Relaxed point defects in Mg2Ir5SiB2 (P4/mbm)

Each is one defect in a periodic cell, named by the atoms that it adds and removes. Nearby atoms may have rearranged, and its site needn't be the most stable one. Unless it was free, the lattice is the bulk crystal's, which may come from another functional.

One interstitial H atom (B12HIr30Mg12Si6), relaxed in PBEsol with the lattice free:
61
Lattice="0 0 8.6625 9.3368 0.0011 0 0.0011 9.3253 0" pbc="T T T"
B 5.837 1.192 0.008
Mg 3.035 1.659 0.003
Mg 7.695 3.043 0.009
B 1.17 3.503 0.007
Si 4.667 4.674 0.009
Mg 6.28 7.709 0.001
Ir 4.654 0.032 1.453
Ir 7.373 0.673 1.453
Ir 0.669 1.962 1.453
Ir 5.341 2.729 1.453
Ir 2.709 4.008 1.453
Ir 9.325 4.677 1.453
Ir 6.611 5.348 1.453
Ir 4.012 6.639 1.453
H 0.987 7.282 1.453
Ir 8.612 7.38 1.453
Ir 1.972 8.675 1.453
Si 9.318 0.038 2.92
B 5.837 1.192 2.898
Mg 3.035 1.659 2.902
Mg 7.695 3.043 2.897
B 1.17 3.503 2.898
Si 4.667 4.674 2.897
B 8.148 5.836 2.912
Mg 6.28 7.709 2.905
B 3.506 8.161 2.912
Mg 1.709 6.22 2.959
Ir 4.659 0.02 4.344
Ir 7.368 0.684 4.342
Ir 0.666 1.967 4.342
Ir 5.333 2.727 4.342
Ir 2.711 4.002 4.347
Ir 9.331 4.675 4.342
Ir 6.619 5.344 4.345
Ir 4.008 6.63 4.348
Ir 8.66 7.388 4.337
Ir 1.95 8.666 4.336
Si 9.329 0.014 5.784
B 5.835 1.195 5.784
Mg 3.022 1.638 5.784
Mg 7.697 3.042 5.784
B 1.172 3.503 5.784
Si 4.665 4.67 5.784
B 8.157 5.854 5.784
Mg 1.622 6.318 5.784
Mg 6.307 7.715 5.784
B 3.485 8.172 5.784
Ir 4.659 0.02 7.225
Ir 7.368 0.684 7.226
Ir 0.666 1.967 7.226
Ir 5.333 2.727 7.226
Ir 2.711 4.002 7.221
Ir 9.331 4.675 7.226
Ir 6.619 5.344 7.223
Ir 4.008 6.63 7.22
Ir 8.66 7.388 7.231
Ir 1.95 8.666 7.232
Si 9.318 0.038 8.648
Mg 1.709 6.22 8.609
B 8.148 5.836 8.656
B 3.506 8.161 8.656
